Relaxed structures: Fm-3m Al(110) on Cmce CoGe2(201)

4 cells of Al(110) on 1 of CoGe2(201), with [1-10] along [010]; the film is strained by −0.8% and −2.6% in the plane and +2.0% along its normal. The learned potential PET-MAD placed the film on the substrate, for up to three pairs of terminations. DFT then relaxed up to 6 Å on each side of the interface, with the rest of the substrate held and the rest of the film rigid, and the same atoms of each slab alone.

The interface (Al36Co12Ge24), relaxed in r2SCAN+rVV10:
72
Lattice="5.5821 0 0 -2.791 7.7501 0 0 0 38.4" pbc="T T F"
Ge 1.524 4.345 7.562
Ge 1.392 0.558 7.831
Ge 4.188 0.599 7.789
Co 0.047 2.552 7.89
Ge -1.104 4.684 8.037
Co 2.773 6.339 7.989
Ge 0.822 6.121 9.354
Ge 4.181 2.551 9.747
Ge 1.428 2.552 9.775
Co 2.778 4.533 9.781
Co 2.792 0.571 9.894
Ge -1.918 6.81 10.101
Ge 4.705 0.32 11.363
Co -0.008 2.58 11.749
Ge -1.409 4.565 11.707
Ge 1.37 4.576 11.713
Co -0.007 6.546 11.658
Ge 1.907 1.076 12.075
Ge 3.669 2.334 13.289
Co 0.003 0.834 13.58
Ge -1.393 6.566 13.634
Ge 1.412 6.564 13.63
Co 2.794 4.56 13.719
Ge 0.872 3.079 14.002
Ge -0.866 4.369 15.236
Ge 4.166 0.84 15.54
Ge 1.389 0.839 15.569
Co 2.792 2.86 15.579
Co 0.007 6.575 15.634
Ge 1.955 5.111 15.959
Ge -1.817 6.463 17.247
Ge 1.393 2.823 17.518
Ge 4.226 2.855 17.493
Co 0.02 4.861 17.547
Co -0.033 0.834 17.639
Ge 0.98 7.011 17.794
Al 1.475 0.933 19.471
Al -1.383 4.817 19.482
Al 1.427 4.805 19.486
Al 4.231 1.084 19.599
Al 2.817 2.934 20.918
Al 2.839 6.763 20.947
Al 0.063 6.787 20.96
Al 0.059 2.943 21.058
Al 1.447 0.97 22.373
Al 4.243 0.977 22.39
Al -1.353 4.86 22.399
Al 1.446 4.866 22.4
Al 0.06 2.919 23.812
Al 2.846 2.918 23.787
Al 0.053 6.787 23.797
Al 2.848 6.81 23.797
Al 1.451 0.985 25.23
Al 4.242 0.985 25.23
Al -1.34 4.86 25.23
Al 1.451 4.86 25.23
Al 0.057 2.921 26.687
Al 2.848 2.921 26.687
Al 0.057 6.796 26.687
Al 2.848 6.796 26.687
Al 1.453 0.985 28.091
Al 4.244 0.985 28.091
Al -1.338 4.86 28.091
Al 1.453 4.86 28.091
Al 0.058 2.922 29.562
Al 2.849 2.922 29.562
Al 0.058 6.797 29.562
Al 2.85 6.797 29.562
Al 1.454 0.985 30.932
Al 4.246 0.985 30.932
Al -1.337 4.86 30.932
Al 1.454 4.86 30.932

The strained slab of Fm-3m Al(110) alone (Al36), relaxed in r2SCAN+rVV10:
36
Lattice="5.5821 0 0 -2.791 7.7501 0 0 0 25.6" pbc="T T F"
Al 1.453 0.99 7.096
Al 4.244 0.991 7.096
Al -1.338 4.866 7.097
Al 1.453 4.866 7.096
Al 0.057 2.929 8.496
Al 2.848 2.929 8.496
Al 0.057 6.804 8.496
Al 2.848 6.804 8.496
Al 1.452 0.991 9.929
Al 4.243 0.992 9.929
Al -1.339 4.866 9.929
Al 1.452 4.867 9.929
Al 0.055 2.929 11.35
Al 2.847 2.929 11.35
Al 0.056 6.804 11.35
Al 2.847 6.804 11.35
Al 1.45 0.993 12.796
Al 4.241 0.993 12.796
Al -1.341 4.868 12.796
Al 1.45 4.868 12.796
Al 0.056 2.929 14.253
Al 2.847 2.929 14.253
Al 0.056 6.804 14.253
Al 2.847 6.804 14.253
Al 1.452 0.993 15.656
Al 4.243 0.993 15.656
Al -1.339 4.868 15.656
Al 1.452 4.868 15.656
Al 0.057 2.929 17.128
Al 2.848 2.929 17.128
Al 0.057 6.804 17.128
Al 2.848 6.804 17.128
Al 1.453 0.993 18.497
Al 4.244 0.993 18.497
Al -1.338 4.868 18.497
Al 1.453 4.868 18.497
